Relaxed crystal structures

Zn2Fe2OTe3 (P-4m2), relaxed in r2SCAN:
{"group": "P-4m2", "cell": {"a": 3.979, "c": 11.568}, "sites": [["Zn", "2g", 0, 0.5, 0.064], ["Fe", "2g", 0, 0.5, 0.6454], ["O", "1a", 0, 0, 0], ["Te", "1d", 0, 0, 0.5], ["Te", "2f", 0.5, 0.5, 0.21]]}

Cd2MnTe3 (I-4m2), relaxed in HSEsol:
{"group": "I-4m2", "cell": {"a": 4.542, "c": 19.21}, "sites": [["Mn", "2a", 0, 0, 0], ["Cd", "4e", 0, 0, 0.3351], ["Te", "4f", 0, 0.5, 0.0792], ["Te", "2d", 0, 0.5, 0.75]]}
